Relaxed structures from a DFT study of IrH(PF3)2 adsorbed on Ir(111)

They can include metastable forms and reference structures, such as a clean host or a free molecule. Learned potentials proposed many of the starting structures, and made any amorphous part.

A slab (F6HIr97P2), relaxed in rev-vdW-DF2 with the first 64 atoms held:
106
Lattice="10.9144 0 0 -5.4572 9.4522 0 0 0 30" pbc="T T F"
Ir 1.364 0.788 6
Ir 4.093 0.788 6
Ir 6.822 0.788 6
Ir 9.55 0.788 6
Ir 0 3.151 6
Ir 2.729 3.151 6
Ir 5.457 3.151 6
Ir 8.186 3.151 6
Ir -1.364 5.514 6
Ir 1.364 5.514 6
Ir 4.093 5.514 6
Ir 6.822 5.514 6
Ir -2.729 7.877 6
Ir 0 7.877 6
Ir 2.729 7.877 6
Ir 5.457 7.877 6
Ir 0 0 8.228
Ir 2.729 0 8.228
Ir 5.457 0 8.228
Ir 8.186 0 8.228
Ir -1.364 2.363 8.228
Ir 1.364 2.363 8.228
Ir 4.093 2.363 8.228
Ir 6.822 2.363 8.228
Ir -2.729 4.726 8.228
Ir 0 4.726 8.228
Ir 2.729 4.726 8.228
Ir 5.457 4.726 8.228
Ir -4.093 7.089 8.228
Ir -1.364 7.089 8.228
Ir 1.364 7.089 8.228
Ir 4.093 7.089 8.228
Ir 0 1.575 10.456
Ir 2.729 1.575 10.456
Ir 5.457 1.575 10.456
Ir 8.186 1.575 10.456
Ir -1.364 3.938 10.456
Ir 1.364 3.938 10.456
Ir 4.093 3.938 10.456
Ir 6.822 3.938 10.456
Ir -2.729 6.301 10.456
Ir 0 6.301 10.456
Ir 2.729 6.301 10.456
Ir 5.457 6.301 10.456
Ir -4.093 8.665 10.456
Ir -1.364 8.665 10.456
Ir 1.364 8.665 10.456
Ir 4.093 8.665 10.456
Ir 1.364 0.788 12.684
Ir 4.093 0.788 12.684
Ir 6.822 0.788 12.684
Ir 9.55 0.788 12.684
Ir 0 3.151 12.684
Ir 2.729 3.151 12.684
Ir 5.457 3.151 12.684
Ir 8.186 3.151 12.684
Ir -1.364 5.514 12.684
Ir 1.364 5.514 12.684
Ir 4.093 5.514 12.684
Ir 6.822 5.514 12.684
Ir -2.729 7.877 12.684
Ir 0 7.877 12.684
Ir 2.729 7.877 12.684
Ir 5.457 7.877 12.684
Ir -1.363 2.361 14.903
Ir 1.368 2.368 14.894
Ir 4.1 2.36 14.905
Ir 6.827 2.358 14.897
Ir -2.721 4.727 14.898
Ir 0.012 4.734 14.904
Ir 2.733 4.736 14.909
Ir 5.464 4.725 14.898
Ir -4.088 7.087 14.904
Ir -1.35 7.091 14.904
Ir 1.363 7.085 14.909
Ir 4.083 7.084 14.916
Ir -2.717 9.446 14.904
Ir 0.013 9.442 14.917
Ir 2.719 9.439 14.92
Ir 5.454 9.446 14.895
Ir 0.013 1.569 17.08
Ir 2.736 1.571 17.081
Ir 5.463 1.595 17.079
Ir 8.21 1.59 17.08
Ir -1.352 3.933 17.081
Ir 1.381 3.911 17.07
Ir 4.111 3.928 17.081
Ir 6.839 3.934 17.083
Ir -2.717 6.292 17.081
Ir -0.025 6.278 17.14
Ir 2.781 6.27 17.116
Ir 5.483 6.296 17.084
Ir -4.083 8.663 17.082
Ir -1.381 8.668 17.081
Ir 4.134 8.667 17.076
Ir 1.376 8.697 17.167
H 1.233 8.826 18.846
Ir 1.383 7 19.282
F 1.558 3.879 20.268
F 3.753 8.921 20.389
F -0.644 4.771 20.469
P 0.845 5.266 20.48
P 2.842 7.69 20.748
F 3.968 6.686 21.195
F 1.037 5.356 22.041
F 2.385 8.158 22.18

A slab (F6HIr97P2), relaxed in rev-vdW-DF2 with the first 64 atoms held:
106
Lattice="10.9144 0 0 -5.4572 9.4522 0 0 0 30" pbc="T T F"
Ir 1.364 0.788 6
Ir 4.093 0.788 6
Ir 6.822 0.788 6
Ir 9.55 0.788 6
Ir 0 3.151 6
Ir 2.729 3.151 6
Ir 5.457 3.151 6
Ir 8.186 3.151 6
Ir -1.364 5.514 6
Ir 1.364 5.514 6
Ir 4.093 5.514 6
Ir 6.822 5.514 6
Ir -2.729 7.877 6
Ir 0 7.877 6
Ir 2.729 7.877 6
Ir 5.457 7.877 6
Ir 0 0 8.228
Ir 2.729 0 8.228
Ir 5.457 0 8.228
Ir 8.186 0 8.228
Ir -1.364 2.363 8.228
Ir 1.364 2.363 8.228
Ir 4.093 2.363 8.228
Ir 6.822 2.363 8.228
Ir -2.729 4.726 8.228
Ir 0 4.726 8.228
Ir 2.729 4.726 8.228
Ir 5.457 4.726 8.228
Ir -4.093 7.089 8.228
Ir -1.364 7.089 8.228
Ir 1.364 7.089 8.228
Ir 4.093 7.089 8.228
Ir 0 1.575 10.456
Ir 2.729 1.575 10.456
Ir 5.457 1.575 10.456
Ir 8.186 1.575 10.456
Ir -1.364 3.938 10.456
Ir 1.364 3.938 10.456
Ir 4.093 3.938 10.456
Ir 6.822 3.938 10.456
Ir -2.729 6.301 10.456
Ir 0 6.301 10.456
Ir 2.729 6.301 10.456
Ir 5.457 6.301 10.456
Ir -4.093 8.665 10.456
Ir -1.364 8.665 10.456
Ir 1.364 8.665 10.456
Ir 4.093 8.665 10.456
Ir 1.364 0.788 12.684
Ir 4.093 0.788 12.684
Ir 6.822 0.788 12.684
Ir 9.55 0.788 12.684
Ir 0 3.151 12.684
Ir 2.729 3.151 12.684
Ir 5.457 3.151 12.684
Ir 8.186 3.151 12.684
Ir -1.364 5.514 12.684
Ir 1.364 5.514 12.684
Ir 4.093 5.514 12.684
Ir 6.822 5.514 12.684
Ir -2.729 7.877 12.684
Ir 0 7.877 12.684
Ir 2.729 7.877 12.684
Ir 5.457 7.877 12.684
Ir -1.361 2.359 14.899
Ir 1.369 2.36 14.899
Ir 4.1 2.362 14.901
Ir 6.826 2.361 14.905
Ir -2.727 4.725 14.901
Ir 0.005 4.725 14.899
Ir 2.74 4.718 14.889
Ir 5.461 4.737 14.913
Ir -1.36 7.086 14.905
Ir 1.377 7.087 14.919
Ir 4.092 7.09 14.907
Ir 6.813 7.08 14.913
Ir -5.444 9.446 14.889
Ir -2.725 9.446 14.901
Ir 0.015 9.443 14.911
Ir 2.737 9.442 14.919
Ir 0.017 1.573 17.075
Ir 2.742 1.568 17.083
Ir 5.469 1.568 17.087
Ir 8.19 1.593 17.083
Ir -1.355 3.933 17.084
Ir 1.375 3.925 17.075
Ir 4.109 3.912 17.075
Ir 6.83 3.937 17.088
Ir -2.723 6.294 17.088
Ir -0.014 6.289 17.083
Ir 2.696 6.25 17.099
Ir 5.454 6.303 17.138
Ir -4.062 8.664 17.075
Ir -1.352 8.657 17.087
Ir 1.38 8.655 17.13
Ir 4.121 8.719 17.099
Ir 3.538 7.41 19.254
H 4.772 6.696 19.949
F -0.016 0.318 20.498
F 8.595 0.939 20.487
F 2.45 4.584 20.504
F 0.754 6.262 20.48
P 2.32 6.149 20.569
P 4.023 9.095 20.569
F 2.465 6.311 22.128
F 3.965 8.885 22.128

A slab (F6HIr97P2), relaxed in rev-vdW-DF2 with the first 64 atoms held:
106
Lattice="10.9144 0 0 -5.4572 9.4522 0 0 0 30" pbc="T T F"
Ir 1.364 0.788 6
Ir 4.093 0.788 6
Ir 6.822 0.788 6
Ir 9.55 0.788 6
Ir 0 3.151 6
Ir 2.729 3.151 6
Ir 5.457 3.151 6
Ir 8.186 3.151 6
Ir -1.364 5.514 6
Ir 1.364 5.514 6
Ir 4.093 5.514 6
Ir 6.822 5.514 6
Ir -2.729 7.877 6
Ir 0 7.877 6
Ir 2.729 7.877 6
Ir 5.457 7.877 6
Ir 0 0 8.228
Ir 2.729 0 8.228
Ir 5.457 0 8.228
Ir 8.186 0 8.228
Ir -1.364 2.363 8.228
Ir 1.364 2.363 8.228
Ir 4.093 2.363 8.228
Ir 6.822 2.363 8.228
Ir -2.729 4.726 8.228
Ir 0 4.726 8.228
Ir 2.729 4.726 8.228
Ir 5.457 4.726 8.228
Ir -4.093 7.089 8.228
Ir -1.364 7.089 8.228
Ir 1.364 7.089 8.228
Ir 4.093 7.089 8.228
Ir 0 1.575 10.456
Ir 2.729 1.575 10.456
Ir 5.457 1.575 10.456
Ir 8.186 1.575 10.456
Ir -1.364 3.938 10.456
Ir 1.364 3.938 10.456
Ir 4.093 3.938 10.456
Ir 6.822 3.938 10.456
Ir -2.729 6.301 10.456
Ir 0 6.301 10.456
Ir 2.729 6.301 10.456
Ir 5.457 6.301 10.456
Ir -4.093 8.665 10.456
Ir -1.364 8.665 10.456
Ir 1.364 8.665 10.456
Ir 4.093 8.665 10.456
Ir 1.364 0.788 12.684
Ir 4.093 0.788 12.684
Ir 6.822 0.788 12.684
Ir 9.55 0.788 12.684
Ir 0 3.151 12.684
Ir 2.729 3.151 12.684
Ir 5.457 3.151 12.684
Ir 8.186 3.151 12.684
Ir -1.364 5.514 12.684
Ir 1.364 5.514 12.684
Ir 4.093 5.514 12.684
Ir 6.822 5.514 12.684
Ir -2.729 7.877 12.684
Ir 0 7.877 12.684
Ir 2.729 7.877 12.684
Ir 5.457 7.877 12.684
Ir 2.729 0 14.909
Ir -1.35 2.355 14.911
Ir 1.373 2.352 14.917
Ir 4.107 2.354 14.889
Ir 6.825 2.355 14.9
Ir -2.72 4.727 14.9
Ir 0.005 4.726 14.908
Ir 2.733 4.722 14.897
Ir 5.462 4.723 14.898
Ir -4.078 7.082 14.889
Ir -1.359 7.104 14.918
Ir 1.366 7.088 14.9
Ir 4.099 7.087 14.897
Ir -0.01 9.44 14.918
Ir 2.731 9.448 14.908
Ir -5.443 9.451 14.917
Ir 0.015 1.567 17.118
Ir 2.748 1.64 17.098
Ir 5.49 1.579 17.072
Ir 8.197 1.569 17.087
Ir -1.354 3.932 17.087
Ir 4.11 3.935 17.075
Ir 6.835 3.931 17.083
Ir 1.371 3.95 17.083
Ir -2.715 6.271 17.072
Ir 0.017 6.292 17.088
Ir 2.74 6.295 17.083
Ir 5.469 6.288 17.075
Ir -4.139 8.616 17.098
Ir 1.381 8.655 17.088
Ir 4.086 8.652 17.083
Ir -1.353 8.658 17.171
H -1.657 8.828 19.032
Ir 2.338 0.226 19.236
F 4.677 2.09 20.511
F -3.579 6.723 20.51
P 3.157 1.694 20.641
P -3.987 8.24 20.641
F 2.545 3.144 20.657
F 5.364 8.053 20.657
F 3.134 1.431 22.192
F -3.769 8.389 22.191

A slab (F6HIr97P2), relaxed in rev-vdW-DF2 with the first 64 atoms held:
106
Lattice="10.9144 0 0 -5.4572 9.4522 0 0 0 30" pbc="T T F"
Ir 1.364 0.788 6
Ir 4.093 0.788 6
Ir 6.822 0.788 6
Ir 9.55 0.788 6
Ir 0 3.151 6
Ir 2.729 3.151 6
Ir 5.457 3.151 6
Ir 8.186 3.151 6
Ir -1.364 5.514 6
Ir 1.364 5.514 6
Ir 4.093 5.514 6
Ir 6.822 5.514 6
Ir -2.729 7.877 6
Ir 0 7.877 6
Ir 2.729 7.877 6
Ir 5.457 7.877 6
Ir 0 0 8.228
Ir 2.729 0 8.228
Ir 5.457 0 8.228
Ir 8.186 0 8.228
Ir -1.364 2.363 8.228
Ir 1.364 2.363 8.228
Ir 4.093 2.363 8.228
Ir 6.822 2.363 8.228
Ir -2.729 4.726 8.228
Ir 0 4.726 8.228
Ir 2.729 4.726 8.228
Ir 5.457 4.726 8.228
Ir -4.093 7.089 8.228
Ir -1.364 7.089 8.228
Ir 1.364 7.089 8.228
Ir 4.093 7.089 8.228
Ir 0 1.575 10.456
Ir 2.729 1.575 10.456
Ir 5.457 1.575 10.456
Ir 8.186 1.575 10.456
Ir -1.364 3.938 10.456
Ir 1.364 3.938 10.456
Ir 4.093 3.938 10.456
Ir 6.822 3.938 10.456
Ir -2.729 6.301 10.456
Ir 0 6.301 10.456
Ir 2.729 6.301 10.456
Ir 5.457 6.301 10.456
Ir -4.093 8.665 10.456
Ir -1.364 8.665 10.456
Ir 1.364 8.665 10.456
Ir 4.093 8.665 10.456
Ir 1.364 0.788 12.684
Ir 4.093 0.788 12.684
Ir 6.822 0.788 12.684
Ir 9.55 0.788 12.684
Ir 0 3.151 12.684
Ir 2.729 3.151 12.684
Ir 5.457 3.151 12.684
Ir 8.186 3.151 12.684
Ir -1.364 5.514 12.684
Ir 1.364 5.514 12.684
Ir 4.093 5.514 12.684
Ir 6.822 5.514 12.684
Ir -2.729 7.877 12.684
Ir 0 7.877 12.684
Ir 2.729 7.877 12.684
Ir 5.457 7.877 12.684
Ir 0.004 0.006 14.895
Ir 8.188 0 14.903
Ir -1.358 2.378 14.92
Ir 1.364 2.375 14.916
Ir 4.098 2.357 14.898
Ir 6.829 2.361 14.897
Ir -2.713 4.72 14.917
Ir 0.003 4.73 14.909
Ir 2.722 4.718 14.909
Ir 5.464 4.722 14.905
Ir -4.082 7.082 14.904
Ir -1.358 7.076 14.905
Ir 1.363 7.074 14.904
Ir 4.091 7.083 14.894
Ir -2.724 9.449 14.904
Ir 0.003 9.446 14.898
Ir 0.019 1.539 17.075
Ir 8.185 1.548 17.08
Ir 2.747 1.556 17.084
Ir 5.469 1.563 17.083
Ir 1.418 3.909 17.116
Ir 4.111 3.928 17.081
Ir 6.808 3.924 17.079
Ir -2.74 6.314 17.081
Ir 0.007 6.335 17.14
Ir 2.761 6.301 17.07
Ir 5.465 6.297 17.081
Ir -4.086 8.657 17.082
Ir -1.351 8.659 17.081
Ir 1.376 8.657 17.081
Ir 4.105 8.656 17.08
Ir -1.386 3.912 17.168
H -1.57 3.977 18.846
Ir 0.089 4.754 19.282
F 2.881 6.156 20.268
F -0.389 1.739 20.385
P 1.323 6.086 20.48
F 1.012 7.623 20.467
P 0.225 3.142 20.744
F 1.658 2.665 21.183
F 1.34 5.877 22.041
F -0.402 3.301 22.179

A slab (F6HIr97P2), relaxed in rev-vdW-DF2 with the first 64 atoms held:
106
Lattice="10.9144 0 0 -5.4572 9.4522 0 0 0 30" pbc="T T F"
Ir 1.364 0.788 6
Ir 4.093 0.788 6
Ir 6.822 0.788 6
Ir 9.55 0.788 6
Ir 0 3.151 6
Ir 2.729 3.151 6
Ir 5.457 3.151 6
Ir 8.186 3.151 6
Ir -1.364 5.514 6
Ir 1.364 5.514 6
Ir 4.093 5.514 6
Ir 6.822 5.514 6
Ir -2.729 7.877 6
Ir 0 7.877 6
Ir 2.729 7.877 6
Ir 5.457 7.877 6
Ir 0 0 8.228
Ir 2.729 0 8.228
Ir 5.457 0 8.228
Ir 8.186 0 8.228
Ir -1.364 2.363 8.228
Ir 1.364 2.363 8.228
Ir 4.093 2.363 8.228
Ir 6.822 2.363 8.228
Ir -2.729 4.726 8.228
Ir 0 4.726 8.228
Ir 2.729 4.726 8.228
Ir 5.457 4.726 8.228
Ir -4.093 7.089 8.228
Ir -1.364 7.089 8.228
Ir 1.364 7.089 8.228
Ir 4.093 7.089 8.228
Ir 0 1.575 10.456
Ir 2.729 1.575 10.456
Ir 5.457 1.575 10.456
Ir 8.186 1.575 10.456
Ir -1.364 3.938 10.456
Ir 1.364 3.938 10.456
Ir 4.093 3.938 10.456
Ir 6.822 3.938 10.456
Ir -2.729 6.301 10.456
Ir 0 6.301 10.456
Ir 2.729 6.301 10.456
Ir 5.457 6.301 10.456
Ir -4.093 8.665 10.456
Ir -1.364 8.665 10.456
Ir 1.364 8.665 10.456
Ir 4.093 8.665 10.456
Ir 1.364 0.788 12.684
Ir 4.093 0.788 12.684
Ir 6.822 0.788 12.684
Ir 9.55 0.788 12.684
Ir 0 3.151 12.684
Ir 2.729 3.151 12.684
Ir 5.457 3.151 12.684
Ir 8.186 3.151 12.684
Ir -1.364 5.514 12.684
Ir 1.364 5.514 12.684
Ir 4.093 5.514 12.684
Ir 6.822 5.514 12.684
Ir -2.729 7.877 12.684
Ir 0 7.877 12.684
Ir 2.729 7.877 12.684
Ir 5.457 7.877 12.684
Ir 5.454 0 14.897
Ir 8.2 0 14.902
Ir -1.351 2.349 14.915
Ir 1.38 2.354 14.872
Ir 4.094 2.357 14.9
Ir 6.843 2.354 14.921
Ir -2.726 4.729 14.901
Ir 0.001 4.721 14.895
Ir 2.732 4.725 14.892
Ir 5.464 4.734 14.9
Ir -4.088 7.11 14.919
Ir -1.372 7.092 14.891
Ir 1.368 7.089 14.895
Ir 4.108 7.104 14.909
Ir -5.437 9.447 14.936
Ir -2.742 9.444 14.914
Ir 0.014 1.621 17.123
Ir 2.732 1.594 17.073
Ir 5.454 1.574 17.077
Ir 8.162 1.59 17.136
Ir 1.369 3.932 17.073
Ir 4.099 3.932 17.082
Ir 6.821 3.946 17.078
Ir -1.355 3.963 17.081
Ir -2.707 6.28 17.077
Ir 0.01 6.295 17.079
Ir 2.733 6.287 17.071
Ir 5.45 6.28 17.074
Ir 1.344 8.647 17.068
Ir 4.065 8.618 17.108
Ir -1.333 8.661 17.069
Ir -4.072 8.659 17.404
Ir 9.666 0.639 19.182
H 8.375 1.626 19.17
P -3.72 8.497 19.524
F -2.306 8.042 20.045
F 1.605 0.32 20.447
F 6.335 7.497 20.383
F 3.363 7.366 20.728
P 3.202 8.932 20.717
F 1.627 8.987 20.753
F 3.472 9.194 22.25
